Relaxed structures: InP/GaP0.625Sb0.375 on InP(001)

Each layer is strained to the substrate's lattice, and an alloy is one quasirandom cell.

Bulk GaP0.625Sb0.375, strained in its (001) plane (GaP0.625Sb0.375), relaxed in r2SCAN+rVV10:
{"group": "Pm", "cell": {"a": 8.323, "b": 8.323, "c": 10.993, "beta": 90.0}, "sites": [["Ga", "1a", 0.0035, 0, 0.5545], ["Ga", "1a", 0.0154, 0, 0.0768], ["Ga", "1a", 0.4804, 0, 0.07], ["Ga", "1a", 0.5003, 0, 0.5364], ["Ga", "1b", 0.0011, 0.5, 0.0896], ["Ga", "1b", 0.019, 0.5, 0.5663], ["Ga", "1b", 0.4763, 0.5, 0.5496], ["Ga", "1b", 0.4989, 0.5, 0.0821], ["Ga", "2c", 0.2331, 0.2297, 0.8162], ["Ga", "2c", 0.2468, 0.248, 0.3146], ["Ga", "2c", 0.7518, 0.232, 0.3046], ["Ga", "2c", 0.7712, 0.2494, 0.8011], ["P", "1a", 0.2416, 0, 0.9458], ["P", "1a", 0.2473, 0, 0.4301], ["P", "1a", 0.7547, 0, 0.4304], ["P", "1b", 0.2432, 0.5, 0.4292], ["P", "2c", 0.004, 0.2447, 0.1955], ["P", "2c", 0.0085, 0.2447, 0.6797], ["P", "2c", 0.4948, 0.2448, 0.194], ["Sb", "1a", 0.754, 0, 0.9433], ["Sb", "1b", 0.2441, 0.5, 0.9433], ["Sb", "1b", 0.7517, 0.5, 0.4328], ["Sb", "1b", 0.7565, 0.5, 0.9437], ["Sb", "2c", 0.496, 0.2443, 0.6824]]}

A superlattice of the two layers (24 Ga, 24 In, 41 P and 7 Sb atoms), relaxed in r2SCAN:
96
Lattice="8.3226 0 0 0 8.3226 0 0 0 34.1506" pbc="T T T"
In 0 0.008 0.615
In 0 4.149 0.64
In 4.161 0.113 0.718
In 4.161 4.041 0.748
P 2.054 0.019 2.155
P 6.269 0.019 2.155
P 2.053 4.138 2.174
P 6.27 4.138 2.174
In 2.081 6.245 3.628
In 6.242 6.245 3.628
In 2.049 2.074 3.674
In 6.274 2.074 3.674
P 4.161 2.077 5.122
P 0 6.242 5.122
P 4.161 6.242 5.117
P 0 2.076 5.182
In 0 4.175 6.63
In 4.161 4.16 6.608
In 0 8.305 6.634
In 4.161 8.32 6.612
P 2.086 4.164 8.105
P 6.237 4.164 8.105
P 2.086 8.317 8.106
P 6.236 8.317 8.106
In 2.082 2.079 9.588
In 6.241 2.079 9.588
In 2.083 6.241 9.594
In 6.239 6.241 9.594
P 0 2.077 11.076
P 4.161 2.077 11.076
P 0 6.243 11.077
P 4.161 6.243 11.076
In 0 4.16 12.559
In 4.161 4.163 12.553
In 0 8.322 12.569
In 4.161 8.319 12.563
P 2.085 4.165 14.039
P 6.238 4.165 14.039
P 2.085 8.317 14.054
P 6.238 8.317 14.054
In 2.094 2.087 15.522
In 6.228 2.087 15.522
In 2.08 6.233 15.54
In 6.243 6.233 15.54
P 0 2.09 16.984
P 4.161 2.09 17.039
P 0 6.229 17.035
P 4.161 6.231 17.041
Ga 0 0.026 18.24
Ga 0 4.129 18.286
Ga 4.161 4.162 18.326
Ga 4.161 8.32 18.283
P 2.058 0.013 19.523
P 6.265 0.013 19.523
P 2.058 4.146 19.59
P 6.264 4.146 19.59
Ga 1.963 6.276 20.796
Ga 6.36 6.276 20.796
Ga 2.067 2.043 20.861
Ga 6.256 2.043 20.861
P 0 2.048 22.15
P 4.161 2.014 22.153
P 0 6.294 22.159
Sb 4.161 6.266 22.245
Ga 0 4.165 23.332
Ga 0 0.031 23.548
Ga 4.161 3.952 23.497
Ga 4.161 0.165 23.695
P 2.033 0.075 24.942
P 6.289 0.075 24.942
Sb 2.029 4.124 24.963
Sb 6.294 4.124 24.963
Ga 2.076 6.419 26.283
Ga 6.247 6.419 26.283
Ga 1.911 1.939 26.453
Ga 6.412 1.939 26.453
P 0 2.003 27.886
Sb 4.161 2.021 27.863
Sb 0 6.283 27.859
Sb 4.161 6.305 27.865
Ga 0 3.994 29.245
Ga 0 0.131 29.356
Ga 4.161 4.15 29.379
Ga 4.161 0.01 29.506
P 2.032 4.114 30.609
P 6.291 4.113 30.609
P 2.031 0.039 30.69
P 6.292 0.039 30.69
Ga 1.917 6.223 31.859
Ga 6.406 6.223 31.859
Ga 2.07 2.091 31.997
Ga 6.252 2.091 31.997
Sb 4.161 6.223 33.224
P 0 2.092 33.274
P 4.161 2.091 33.264
P 0 6.227 33.268
